Relaxed point defects in W3Mo (Fm-3m)

Each is one defect in a periodic cell, named by the atoms that it adds and removes. Nearby atoms may have rearranged, and its site needn't be the most stable one. Unless it was free, the lattice is the bulk crystal's, which may come from another functional.

Sn in place of one W atom (Mo16SnW47), relaxed in r2SCAN:
64
Lattice="-6.3288 6.3288 -6.3288 6.3288 6.3288 -6.3288 6.3288 -6.3288 -6.3288" pbc="T T T"
Mo 6.299 6.299 -15.793
W 1.582 1.582 -14.228
W 4.75 4.75 -14.243
W 7.912 4.737 -14.23
W 4.737 7.912 -14.23
W 3.201 3.201 -12.694
Mo 6.336 3.166 -12.659
W 9.488 3.164 -12.658
Mo 3.166 6.336 -12.659
W 3.164 9.488 -12.658
W 1.582 -1.57 -11.075
W -1.57 1.582 -11.075
Sn 1.582 1.582 -11.075
W 4.735 1.582 -11.075
W 7.911 1.582 -11.075
W 1.582 4.735 -11.075
W 4.756 4.756 -11.077
W 1.582 7.911 -11.075
W 3.201 -0.037 -9.457
Mo 6.336 -0.001 -9.492
W 9.488 0 -9.493
W -0.037 3.201 -9.457
Mo 3.194 3.194 -9.464
W 6.334 3.164 -9.493
Mo 9.486 3.166 -9.492
Mo -0.001 6.336 -9.492
W 3.164 6.334 -9.493
Mo 6.327 6.327 -9.501
W 0 9.488 -9.493
Mo 3.166 9.486 -9.492
W 4.75 -1.585 -7.908
W 7.912 -1.573 -7.92
W 1.582 1.582 -7.923
W 4.756 1.581 -7.902
W 7.911 1.582 -7.911
W -1.585 4.75 -7.908
W 4.744 4.744 -7.914
W 7.91 4.737 -7.92
W 1.581 4.756 -7.902
W -1.573 7.912 -7.92
W 1.582 7.911 -7.911
W 4.737 7.91 -7.92
Mo 6.299 -3.135 -6.358
Mo -3.135 6.299 -6.358
W 6.292 6.292 -6.365
W 0 0 -6.324
Mo 3.166 -0.001 -6.321
W 6.329 0.005 -6.329
Mo -0.001 3.166 -6.321
W 3.164 3.164 -6.324
Mo 6.327 3.157 -6.33
W 0.005 6.329 -6.329
Mo 3.157 6.327 -6.33
W 1.582 -1.582 -4.747
W 4.737 -1.573 -4.745
W -1.582 1.582 -4.747
W 1.582 1.582 -4.747
W 4.747 1.582 -4.747
W -1.573 4.737 -4.745
W 1.582 4.747 -4.747
W 4.737 4.737 -4.748
W 3.164 0 -3.17
W 0 3.164 -3.17
Mo 3.166 3.166 -3.172

Sn in place of one Mo atom (Mo15SnW48), relaxed in r2SCAN:
64
Lattice="-6.3288 6.3288 -6.3288 6.3288 6.3288 -6.3288 6.3288 -6.3288 -6.3288" pbc="T T T"
W 4.748 4.748 -17.397
Mo 6.319 6.319 -15.822
W 7.91 1.59 -14.239
W 4.748 4.748 -14.247
W 7.91 4.739 -14.239
W 1.59 7.91 -14.239
W 4.739 7.91 -14.239
Mo 6.339 3.164 -12.667
Mo 3.164 6.339 -12.667
Mo 9.493 0.01 -12.648
W 3.164 3.164 -12.639
Mo 0.01 9.493 -12.648
W 7.91 -1.581 -11.068
W 1.545 1.545 -11.113
W 4.784 1.545 -11.113
W 7.919 1.581 -11.077
W 11.068 1.581 -11.077
W 1.545 4.784 -11.113
W 4.784 4.784 -11.113
W -1.581 7.91 -11.068
W 1.581 7.919 -11.077
W 1.581 11.068 -11.077
W 3.164 0.019 -9.493
Mo 6.339 -0.01 -9.493
W 9.493 0 -9.493
W 0.019 3.164 -9.493
Sn 3.164 3.164 -9.493
W 6.31 3.164 -9.493
Mo -0.01 6.339 -9.493
W 3.164 6.31 -9.493
W 0 9.493 -9.493
W 4.748 -4.739 -7.91
W 4.748 -1.59 -7.91
W 7.91 -1.581 -7.919
W 1.545 1.545 -7.874
W 4.784 1.545 -7.874
W -4.739 4.748 -7.91
W -1.59 4.748 -7.91
W 1.545 4.784 -7.874
W 4.784 4.784 -7.874
W -1.581 7.91 -7.919
W 3.164 -3.164 -6.329
Mo 6.319 -3.164 -6.339
W 0 0 -6.329
Mo 3.164 -0.01 -6.319
W 6.329 0 -6.329
W -3.164 3.164 -6.329
Mo -0.01 3.164 -6.319
W 3.164 3.164 -6.348
Mo -3.164 6.319 -6.339
W 0 6.329 -6.329
W 1.59 -1.581 -4.748
W 4.739 -1.581 -4.748
W -1.581 1.59 -4.748
W 1.581 1.581 -4.739
W -1.581 4.739 -4.748
Mo 3.164 -3.164 -3.164
Mo 0.01 0.01 -3.164
W 3.164 0 -3.164
Mo -3.164 3.164 -3.164
W 0 3.164 -3.164
Mo 3.164 3.164 -3.164
W 1.581 1.581 -1.59
W 0 0 0
